Relaxed structures from a DFT study of a neutral In atom on Si's site in clean Si(001)-2×1, with its top layer of Ge

They can include metastable forms and reference structures, such as a clean host or a free molecule. Learned potentials proposed many of the starting structures, and made any amorphous part.

A slab (Ge16H32InSi207, net moment 1 μB), relaxed in r2SCAN+rVV10 with the first 64 atoms held:
256
Lattice="15.3748 0 0 0 15.3748 0 0 0 32.5" pbc="T T F"
H 1.133 1.922 6
H 2.711 1.922 6
H 4.977 1.922 6
H 6.554 1.922 6
H 8.82 1.922 6
H 10.398 1.922 6
H 12.664 1.922 6
H 14.242 1.922 6
H 1.133 5.766 6
H 2.711 5.766 6
H 4.977 5.766 6
H 6.554 5.766 6
H 8.82 5.766 6
H 10.398 5.766 6
H 12.664 5.766 6
H 14.242 5.766 6
H 1.133 9.609 6
H 2.711 9.609 6
H 4.977 9.609 6
H 6.554 9.609 6
H 8.82 9.609 6
H 10.398 9.609 6
H 12.664 9.609 6
H 14.242 9.609 6
H 1.133 13.453 6
H 2.711 13.453 6
H 4.977 13.453 6
H 6.554 13.453 6
H 8.82 13.453 6
H 10.398 13.453 6
H 12.664 13.453 6
H 14.242 13.453 6
Si 0 1.922 6.968
Si 3.844 1.922 6.968
Si 7.687 1.922 6.968
Si 11.531 1.922 6.968
Si 0 5.766 6.968
Si 3.844 5.766 6.968
Si 7.687 5.766 6.968
Si 11.531 5.766 6.968
Si 0 9.609 6.968
Si 3.844 9.609 6.968
Si 7.687 9.609 6.968
Si 11.531 9.609 6.968
Si 0 13.453 6.968
Si 3.844 13.453 6.968
Si 7.687 13.453 6.968
Si 11.531 13.453 6.968
Si 0 0 8.327
Si 3.844 0 8.327
Si 7.687 0 8.327
Si 11.531 0 8.327
Si 0 3.844 8.327
Si 3.844 3.844 8.327
Si 7.687 3.844 8.327
Si 11.531 3.844 8.327
Si 0 7.687 8.327
Si 3.844 7.687 8.327
Si 7.687 7.687 8.327
Si 11.531 7.687 8.327
Si 0 11.531 8.327
Si 3.844 11.531 8.327
Si 7.687 11.531 8.327
Si 11.531 11.531 8.327
Si 1.923 0 9.682
Si 5.766 0 9.686
Si 9.609 0 9.682
Si 13.453 0 9.681
Si 1.922 3.843 9.683
Si 5.765 3.844 9.688
Si 9.609 3.843 9.683
Si 13.453 3.843 9.687
Si 1.922 7.687 9.682
Si 5.766 7.687 9.687
Si 9.609 7.688 9.682
Si 13.453 7.687 9.686
Si 1.922 11.531 9.683
Si 5.765 11.531 9.688
Si 9.609 11.532 9.682
Si 13.453 11.532 9.687
Si 1.923 1.921 11.039
Si 5.765 1.921 11.048
Si 9.608 1.921 11.039
Si 13.453 1.916 11.042
Si 1.922 5.765 11.038
Si 5.766 5.766 11.048
Si 9.609 5.765 11.039
Si 13.453 5.766 11.046
Si 1.922 9.609 11.039
Si 5.766 9.609 11.048
Si 9.609 9.61 11.039
Si 13.453 9.61 11.046
Si 1.923 13.454 11.039
Si 5.766 13.454 11.048
Si 9.608 13.454 11.039
Si 13.453 13.458 11.042
Si 0.002 1.915 12.397
Si 3.84 1.921 12.404
Si 7.691 1.92 12.404
Si 11.528 1.916 12.397
Si 0.005 5.765 12.401
Si 3.838 5.766 12.402
Si 7.693 5.766 12.403
Si 11.526 5.766 12.401
Si 0.005 9.61 12.401
Si 3.839 9.609 12.402
Si 7.693 9.609 12.402
Si 11.527 9.611 12.401
Si 0.003 13.459 12.398
Si 3.84 13.454 12.404
Si 7.691 13.454 12.404
Si 11.528 13.46 12.397
Si 0.007 0 13.767
Si 3.833 0 13.767
Si 7.691 0 13.767
Si 11.517 0.001 13.766
Si 0.005 3.836 13.751
Si 3.839 3.844 13.761
Si 7.699 3.843 13.762
Si 11.532 3.837 13.751
Si 0.005 7.687 13.761
Si 3.831 7.688 13.762
Si 7.694 7.687 13.762
Si 11.52 7.688 13.76
Si 0.006 11.538 13.752
Si 3.839 11.531 13.762
Si 7.699 11.531 13.762
Si 11.533 11.54 13.751
Si 1.921 0 15.148
Si 5.761 0 15.112
Si 9.601 0 15.148
Si 13.448 0 15.106
Si 1.915 3.833 15.123
Si 5.769 3.848 15.107
Si 9.623 3.833 15.124
Si 13.457 3.844 15.101
Si 1.917 7.688 15.138
Si 5.762 7.688 15.103
Si 9.608 7.688 15.138
Si 13.449 7.688 15.103
Si 1.917 11.541 15.125
Si 5.77 11.527 15.108
Si 9.624 11.543 15.123
Si 13.458 11.532 15.101
Si 1.925 1.925 16.511
Si 5.765 1.926 16.461
Si 9.604 1.926 16.512
Si 13.452 1.925 16.455
Si 1.908 5.747 16.483
Si 9.623 5.749 16.484
Si 5.765 5.77 16.46
Si 13.452 5.766 16.455
Si 1.911 9.626 16.487
Si 5.766 9.604 16.462
Si 9.625 9.628 16.484
Si 13.454 9.611 16.456
Si 1.926 13.449 16.512
Si 5.765 13.448 16.462
Si 9.604 13.45 16.512
Si 13.452 13.452 16.456
Si 11.556 1.925 17.84
Si 15.348 1.929 17.839
Si 3.843 5.76 17.813
Si 7.687 5.758 17.813
Si 11.558 5.77 17.841
Si 15.348 5.769 17.839
Si 3.847 9.613 17.819
Si 7.689 9.62 17.813
Si 11.559 9.607 17.84
Si 15.349 9.609 17.84
Si 11.555 13.45 17.841
Si 15.349 13.449 17.841
Si 3.874 1.928 17.854
Si 7.654 1.932 17.854
Si 3.875 13.446 17.855
Si 7.654 13.444 17.855
Si 3.802 7.683 19.134
Si 7.783 7.689 19.122
Si 3.909 0 19.212
Si 7.655 0 19.206
Si 11.589 0.001 19.194
Si 15.352 0.002 19.189
Si 11.554 3.848 19.2
Si 15.312 3.85 19.201
Si 3.869 3.859 19.21
Si 7.622 3.86 19.215
Si 11.617 7.689 19.212
Si 15.336 7.688 19.207
Si 3.871 11.516 19.214
Si 7.622 11.515 19.218
Si 11.554 11.527 19.201
Si 15.313 11.528 19.203
Si 1.94 0.003 20.469
Si 9.627 0 20.467
Si 9.587 3.849 20.476
Si 1.898 3.852 20.474
Si 1.917 7.689 20.468
Si 9.665 7.689 20.468
Si 1.899 11.527 20.477
Si 9.587 11.524 20.479
Si 13.478 0.002 20.627
Si 13.427 3.848 20.645
Si 13.483 7.689 20.646
Si 13.427 11.529 20.645
Si 5.789 0.002 20.667
Si 5.738 3.852 20.672
In 5.806 7.695 20.697
Si 5.74 11.528 20.678
Si 1.917 1.926 21.808
Si 9.613 1.921 21.808
Si 1.931 5.77 21.823
Si 9.601 5.766 21.823
Si 1.937 9.609 21.825
Si 9.601 9.607 21.83
Si 1.919 13.454 21.809
Si 9.612 13.453 21.808
Si 13.452 1.917 22.02
Si 13.455 5.77 22.038
Si 13.457 9.608 22.039
Si 13.453 13.462 22.02
Si 5.764 1.921 22.071
Si 5.765 13.459 22.072
Si 5.76 5.62 22.25
Si 5.768 9.755 22.254
Si 3.748 1.806 23.324
Si 11.465 1.787 23.295
Si 0.063 2.043 23.299
Si 7.778 2.068 23.324
Si 0.072 5.637 23.315
Si 11.46 5.894 23.311
Si 11.463 9.482 23.315
Si 0.075 9.739 23.314
Si 0.064 13.333 23.299
Si 7.781 13.322 23.324
Si 3.749 13.574 23.324
Si 11.466 13.59 23.293
Si 7.802 5.614 23.39
Si 3.733 5.862 23.39
Si 3.739 9.52 23.396
Si 7.804 9.786 23.405
Ge 0.933 0 24.125
Ge 8.66 0.008 24.115
Ge 10.636 3.835 24.142
Ge 0.921 7.688 24.148
Ge 10.641 11.544 24.142
Ge 2.816 3.817 24.19
Ge 8.65 7.698 24.176
Ge 2.819 11.561 24.191
Ge 3.305 0.002 24.936
Ge 11.033 0.002 24.92
Ge 0.434 3.828 24.936
Ge 11.036 7.688 24.93
Ge 0.436 11.549 24.934
Ge 8.288 3.812 24.985
Ge 3.286 7.689 24.98
Ge 8.299 11.584 24.993

A slab (Ge16H32InSi207, net moment 1 μB), relaxed in r2SCAN+rVV10 with the first 64 atoms held:
256
Lattice="15.3748 0 0 0 15.3748 0 0 0 32.5" pbc="T T F"
H 1.133 1.922 6
H 2.711 1.922 6
H 4.977 1.922 6
H 6.554 1.922 6
H 8.82 1.922 6
H 10.398 1.922 6
H 12.664 1.922 6
H 14.242 1.922 6
H 1.133 5.766 6
H 2.711 5.766 6
H 4.977 5.766 6
H 6.554 5.766 6
H 8.82 5.766 6
H 10.398 5.766 6
H 12.664 5.766 6
H 14.242 5.766 6
H 1.133 9.609 6
H 2.711 9.609 6
H 4.977 9.609 6
H 6.554 9.609 6
H 8.82 9.609 6
H 10.398 9.609 6
H 12.664 9.609 6
H 14.242 9.609 6
H 1.133 13.453 6
H 2.711 13.453 6
H 4.977 13.453 6
H 6.554 13.453 6
H 8.82 13.453 6
H 10.398 13.453 6
H 12.664 13.453 6
H 14.242 13.453 6
Si 0 1.922 6.968
Si 3.844 1.922 6.968
Si 7.687 1.922 6.968
Si 11.531 1.922 6.968
Si 0 5.766 6.968
Si 3.844 5.766 6.968
Si 7.687 5.766 6.968
Si 11.531 5.766 6.968
Si 0 9.609 6.968
Si 3.844 9.609 6.968
Si 7.687 9.609 6.968
Si 11.531 9.609 6.968
Si 0 13.453 6.968
Si 3.844 13.453 6.968
Si 7.687 13.453 6.968
Si 11.531 13.453 6.968
Si 0 0 8.327
Si 3.844 0 8.327
Si 7.687 0 8.327
Si 11.531 0 8.327
Si 0 3.844 8.327
Si 3.844 3.844 8.327
Si 7.687 3.844 8.327
Si 11.531 3.844 8.327
Si 0 7.687 8.327
Si 3.844 7.687 8.327
Si 7.687 7.687 8.327
Si 11.531 7.687 8.327
Si 0 11.531 8.327
Si 3.844 11.531 8.327
Si 7.687 11.531 8.327
Si 11.531 11.531 8.327
Si 1.922 0 9.682
Si 5.765 0 9.686
Si 9.608 0 9.682
Si 13.453 0 9.681
Si 1.922 3.843 9.683
Si 5.766 3.843 9.688
Si 9.609 3.843 9.683
Si 13.453 3.843 9.687
Si 1.922 7.687 9.682
Si 5.765 7.688 9.687
Si 9.609 7.688 9.682
Si 13.453 7.688 9.686
Si 1.922 11.532 9.682
Si 5.766 11.531 9.688
Si 9.609 11.532 9.683
Si 13.453 11.532 9.687
Si 1.923 1.921 11.039
Si 5.766 1.921 11.048
Si 9.608 1.921 11.039
Si 13.453 1.916 11.042
Si 1.922 5.765 11.039
Si 5.766 5.766 11.048
Si 9.609 5.766 11.039
Si 13.453 5.765 11.046
Si 1.922 9.61 11.038
Si 5.766 9.609 11.048
Si 9.609 9.61 11.038
Si 13.453 9.61 11.046
Si 1.923 13.454 11.039
Si 5.766 13.454 11.048
Si 9.609 13.454 11.039
Si 13.453 13.458 11.042
Si 0.003 1.915 12.397
Si 3.84 1.921 12.404
Si 7.691 1.921 12.404
Si 11.528 1.916 12.398
Si 0.005 5.765 12.401
Si 3.838 5.766 12.402
Si 7.693 5.766 12.402
Si 11.526 5.766 12.401
Si 0.005 9.61 12.401
Si 3.838 9.61 12.403
Si 7.693 9.609 12.402
Si 11.526 9.61 12.401
Si 0.003 13.459 12.398
Si 3.84 13.454 12.404
Si 7.692 13.454 12.404
Si 11.529 13.46 12.398
Si 0.015 0 13.766
Si 3.84 0 13.767
Si 7.698 -0.001 13.767
Si 11.524 0 13.767
Si 3.833 3.844 13.761
Si 7.692 3.843 13.761
Si 11.525 3.837 13.751
Si 15.373 3.835 13.751
Si 0.011 7.687 13.76
Si 3.837 7.688 13.762
Si 7.7 7.687 13.762
Si 11.527 7.688 13.761
Si -0.001 11.538 13.752
Si 3.833 11.532 13.762
Si 7.692 11.531 13.762
Si 11.526 11.539 13.752
Si 1.93 0 15.148
Si 5.77 0 15.112
Si 9.61 0 15.148
Si 13.458 0 15.106
Si 1.907 3.832 15.122
Si 5.762 3.848 15.107
Si 9.614 3.834 15.124
Si 13.448 3.844 15.101
Si 1.923 7.688 15.137
Si 5.769 7.688 15.102
Si 9.614 7.688 15.138
Si 13.458 7.688 15.103
Si 1.909 11.542 15.124
Si 5.762 11.527 15.107
Si 9.615 11.542 15.124
Si 13.449 11.532 15.101
Si 1.927 1.926 16.511
Si 5.767 1.927 16.461
Si 9.605 1.925 16.511
Si 13.454 1.924 16.455
Si 1.906 5.747 16.482
Si 9.622 5.749 16.485
Si 5.766 5.771 16.461
Si 13.453 5.766 16.456
Si 1.909 9.626 16.485
Si 5.766 9.604 16.462
Si 9.623 9.627 16.485
Si 13.454 9.611 16.455
Si 1.928 13.449 16.513
Si 5.767 13.448 16.463
Si 9.606 13.449 16.512
Si 13.455 13.451 16.456
Si 11.557 1.927 17.84
Si 15.35 1.926 17.84
Si 3.842 5.756 17.811
Si 7.686 5.762 17.815
Si 11.557 5.768 17.84
Si 15.347 5.771 17.84
Si 3.845 9.618 17.815
Si 7.686 9.615 17.816
Si 11.558 9.608 17.84
Si 15.348 9.607 17.841
Si 11.558 13.447 17.84
Si 15.351 13.451 17.842
Si 3.877 1.931 17.853
Si 7.656 1.929 17.854
Si 3.878 13.443 17.855
Si 7.657 13.446 17.855
Si 3.749 7.684 19.122
Si 7.729 7.687 19.134
Si 3.877 0.001 19.206
Si 7.623 0 19.213
Si 11.554 -0.001 19.189
Si 15.318 0.002 19.194
Si 11.593 3.849 19.202
Si 15.351 3.85 19.199
Si 3.908 3.86 19.214
Si 7.661 3.86 19.21
Si 11.57 7.688 19.207
Si 15.29 7.689 19.211
Si 3.911 11.515 19.218
Si 7.662 11.516 19.214
Si 11.595 11.527 19.202
Si 15.353 11.528 19.201
Si 1.904 0.003 20.467
Si 9.592 -0.001 20.469
Si 9.632 3.85 20.475
Si 1.943 3.852 20.476
Si 1.866 7.691 20.468
Si 9.615 7.689 20.469
Si 1.946 11.527 20.479
Si 9.634 11.525 20.477
Si 13.428 0.001 20.627
Si 13.478 3.848 20.644
Si 13.423 7.688 20.646
Si 13.48 11.529 20.645
Si 5.742 0.002 20.667
Si 5.792 3.852 20.671
In 5.727 7.696 20.697
Si 5.794 11.527 20.678
Si 1.918 1.924 21.808
Si 9.612 1.923 21.807
Si 1.928 5.77 21.824
Si 9.597 5.768 21.823
Si 1.932 9.61 21.83
Si 9.598 9.607 21.826
Si 1.92 13.457 21.807
Si 9.615 13.451 21.81
Si 13.452 1.917 22.02
Si 13.45 5.77 22.038
Si 13.451 9.608 22.039
Si 13.455 13.461 22.02
Si 5.766 1.921 22.07
Si 5.768 13.458 22.073
Si 5.767 5.62 22.249
Si 5.769 9.754 22.255
Si 0.065 1.786 23.295
Si 7.782 1.807 23.321
Si 11.466 2.045 23.298
Si 3.752 2.067 23.322
Si 11.457 5.638 23.313
Si 0.07 5.893 23.312
Si 0.07 9.48 23.314
Si 11.46 9.74 23.315
Si 3.752 13.321 23.326
Si 11.471 13.334 23.3
Si 0.067 13.588 23.293
Si 7.785 13.575 23.327
Si 3.726 5.613 23.392
Si 7.793 5.866 23.391
Si 7.798 9.525 23.396
Si 3.73 9.785 23.403
Ge 2.872 0.007 24.115
Ge 10.599 0.002 24.125
Ge 0.893 3.832 24.14
Ge 10.61 7.69 24.147
Ge 0.893 11.542 24.143
Ge 8.711 3.821 24.187
Ge 2.881 7.698 24.176
Ge 8.719 11.565 24.195
Ge 0.498 0 24.919
Ge 8.227 0.006 24.936
Ge 11.093 3.83 24.934
Ge 0.496 7.686 24.93
Ge 11.101 11.551 24.936
Ge 3.239 3.81 24.984
Ge 8.245 7.692 24.98
Ge 3.236 11.582 24.994

A slab (Ge16H32InSi207, net moment 1 μB), relaxed in r2SCAN+rVV10 with the first 64 atoms held:
256
Lattice="15.3748 0 0 0 15.3748 0 0 0 32.5" pbc="T T F"
H 1.133 1.922 6
H 2.711 1.922 6
H 4.977 1.922 6
H 6.554 1.922 6
H 8.82 1.922 6
H 10.398 1.922 6
H 12.664 1.922 6
H 14.242 1.922 6
H 1.133 5.766 6
H 2.711 5.766 6
H 4.977 5.766 6
H 6.554 5.766 6
H 8.82 5.766 6
H 10.398 5.766 6
H 12.664 5.766 6
H 14.242 5.766 6
H 1.133 9.609 6
H 2.711 9.609 6
H 4.977 9.609 6
H 6.554 9.609 6
H 8.82 9.609 6
H 10.398 9.609 6
H 12.664 9.609 6
H 14.242 9.609 6
H 1.133 13.453 6
H 2.711 13.453 6
H 4.977 13.453 6
H 6.554 13.453 6
H 8.82 13.453 6
H 10.398 13.453 6
H 12.664 13.453 6
H 14.242 13.453 6
Si 0 1.922 6.968
Si 3.844 1.922 6.968
Si 7.687 1.922 6.968
Si 11.531 1.922 6.968
Si 0 5.766 6.968
Si 3.844 5.766 6.968
Si 7.687 5.766 6.968
Si 11.531 5.766 6.968
Si 0 9.609 6.968
Si 3.844 9.609 6.968
Si 7.687 9.609 6.968
Si 11.531 9.609 6.968
Si 0 13.453 6.968
Si 3.844 13.453 6.968
Si 7.687 13.453 6.968
Si 11.531 13.453 6.968
Si 0 0 8.327
Si 3.844 0 8.327
Si 7.687 0 8.327
Si 11.531 0 8.327
Si 0 3.844 8.327
Si 3.844 3.844 8.327
Si 7.687 3.844 8.327
Si 11.531 3.844 8.327
Si 0 7.687 8.327
Si 3.844 7.687 8.327
Si 7.687 7.687 8.327
Si 11.531 7.687 8.327
Si 0 11.531 8.327
Si 3.844 11.531 8.327
Si 7.687 11.531 8.327
Si 11.531 11.531 8.327
Si 1.922 0.003 9.679
Si 5.767 0 9.688
Si 9.609 0.001 9.682
Si 13.452 0 9.688
Si 1.922 3.843 9.681
Si 5.766 3.843 9.687
Si 9.609 3.844 9.682
Si 13.452 3.843 9.687
Si 1.922 7.688 9.679
Si 5.766 7.687 9.687
Si 9.609 7.687 9.681
Si 13.452 7.687 9.687
Si 1.922 11.531 9.682
Si 5.766 11.531 9.688
Si 9.609 11.531 9.682
Si 13.452 11.531 9.688
Si 1.922 1.923 11.038
Si 5.768 1.922 11.05
Si 9.609 1.922 11.04
Si 13.45 1.922 11.05
Si 1.922 5.766 11.033
Si 5.767 5.765 11.047
Si 9.609 5.766 11.037
Si 13.451 5.765 11.047
Si 1.922 9.607 11.036
Si 5.767 9.608 11.048
Si 9.609 9.608 11.039
Si 13.452 9.608 11.048
Si 1.923 13.457 11.032
Si 5.767 13.452 11.049
Si 9.609 13.454 11.038
Si 13.451 13.453 11.049
Si 0.005 1.921 12.4
Si 3.839 1.921 12.401
Si 7.696 1.924 12.407
Si 11.523 1.925 12.407
Si 0.007 5.765 12.396
Si 3.837 5.766 12.396
Si 7.694 5.766 12.402
Si 11.524 5.767 12.402
Si 0.006 9.605 12.399
Si 3.837 9.605 12.399
Si 7.694 9.606 12.403
Si 11.524 9.607 12.403
Si 0.01 13.456 12.396
Si 3.836 13.456 12.398
Si 7.695 13.452 12.405
Si 11.523 13.453 12.405
Si 0.019 11.533 13.748
Si 3.832 11.531 13.749
Si 0.006 0 13.761
Si 3.832 0 13.763
Si 7.695 0 13.764
Si 11.517 0.001 13.764
Si 0.01 3.845 13.754
Si 3.838 3.847 13.755
Si 7.703 3.849 13.766
Si 11.52 3.85 13.766
Si 0.006 7.682 13.759
Si 3.833 7.683 13.761
Si 7.695 7.685 13.766
Si 11.518 7.686 13.764
Si 7.702 11.527 13.762
Si 11.523 11.529 13.762
Si 5.763 0.004 15.105
Si 9.605 0.003 15.146
Si 13.449 0.005 15.101
Si 1.924 3.836 15.128
Si 5.767 3.853 15.096
Si 13.457 3.853 15.097
Si 1.919 7.677 15.137
Si 5.762 7.682 15.105
Si 9.606 7.685 15.147
Si 13.45 7.684 15.1
Si 1.925 11.521 15.134
Si 5.76 11.531 15.084
Si 9.613 11.521 15.148
Si 13.467 11.539 15.084
Si 1.918 15.369 15.141
Si 9.612 3.859 15.155
Si 5.761 1.936 16.446
Si 13.452 1.933 16.445
Si 5.758 9.616 16.437
Si 13.47 9.62 16.429
Si 5.76 13.445 16.441
Si 13.455 13.454 16.445
Si 1.919 1.92 16.501
Si 9.606 1.931 16.51
Si 1.921 5.749 16.499
Si 5.774 5.763 16.466
Si 9.609 5.78 16.538
Si 13.445 5.767 16.461
Si 1.924 9.598 16.503
Si 9.612 9.598 16.523
Si 1.919 13.44 16.503
Si 9.609 13.448 16.507
Si 3.868 1.918 17.833
Si 11.562 1.948 17.833
Si 15.344 1.922 17.833
Si 7.65 1.954 17.834
Si 3.867 5.741 17.834
Si 15.35 5.749 17.834
Si 3.873 9.584 17.835
Si 7.638 9.604 17.831
Si 11.592 9.615 17.819
Si 15.35 9.593 17.835
Si 3.87 13.434 17.832
Si 7.651 13.445 17.828
Si 15.344 13.439 17.837
Si 11.563 13.46 17.834
Si 7.658 5.785 17.877
Si 11.562 5.794 17.873
Si 7.627 0.011 19.151
Si 11.593 0.019 19.175
Si 3.872 3.828 19.208
Si 15.307 3.836 19.203
Si 7.635 3.859 19.234
Si 11.552 3.86 19.219
Si 0.011 7.665 19.192
Si 3.883 7.654 19.194
Si 7.565 7.723 19.22
Si 11.722 7.738 19.201
Si 3.867 11.505 19.189
Si 7.615 11.518 19.193
Si 11.58 11.526 19.182
Si 15.311 11.511 19.195
Si 3.89 15.363 19.179
Si 15.343 15.369 19.183
Si 9.597 0.068 20.385
Si 9.598 11.612 20.424
Si 1.896 3.831 20.468
Si 9.598 3.851 20.516
Si 1.95 7.668 20.467
Si 1.901 11.516 20.461
Si 1.934 15.366 20.454
Si 13.474 0.001 20.627
Si 13.555 7.653 20.649
Si 5.738 11.496 20.64
Si 13.433 11.509 20.649
Si 5.771 15.365 20.614
Si 5.741 3.821 20.667
Si 13.426 3.83 20.656
Si 5.726 7.625 20.65
In 9.661 7.731 20.678
Si 9.63 13.555 21.69
Si 1.912 1.906 21.806
Si 9.599 1.904 21.787
Si 1.921 5.751 21.812
Si 1.923 9.594 21.802
Si 1.915 13.442 21.792
Si 5.761 1.881 22.038
Si 13.438 1.905 22.039
Si 5.705 9.553 22.014
Si 13.495 9.568 22.032
Si 5.719 13.434 21.99
Si 13.463 13.449 22.007
Si 9.589 5.587 22.079
Si 5.781 5.719 22.091
Si 13.448 5.739 22.065
Si 9.64 10.108 22.196
Si 7.763 13.352 23.152
Si 11.429 13.574 23.193
Si 3.76 1.766 23.304
Si 11.421 1.784 23.273
Si 0.063 2.034 23.306
Si 7.763 1.975 23.302
Si 0.079 5.611 23.317
Si 3.761 5.863 23.316
Si 7.671 9.319 23.304
Si 3.745 9.446 23.329
Si 0.097 9.717 23.316
Si 0.073 13.313 23.294
Si 3.751 13.565 23.299
Si 11.561 9.279 23.376
Si 7.709 5.462 23.472
Si 11.515 5.826 23.463
Ge 2.899 3.813 24.125
Ge 0.941 7.658 24.131
Ge 10.904 11.423 24.118
Ge 2.901 11.511 24.115
Ge 8.678 15.316 24.098
Ge 0.93 15.362 24.114
Ge 10.61 3.81 24.244
Ge 8.456 11.347 24.273
Ge 8.515 7.465 24.487
Ge 0.521 3.817 24.924
Ge 3.316 7.65 24.937
Ge 0.524 11.524 24.915
Ge 11.051 15.316 24.892
Ge 3.309 15.353 24.92
Ge 11.001 7.607 25.034
Ge 8.163 3.648 25.055
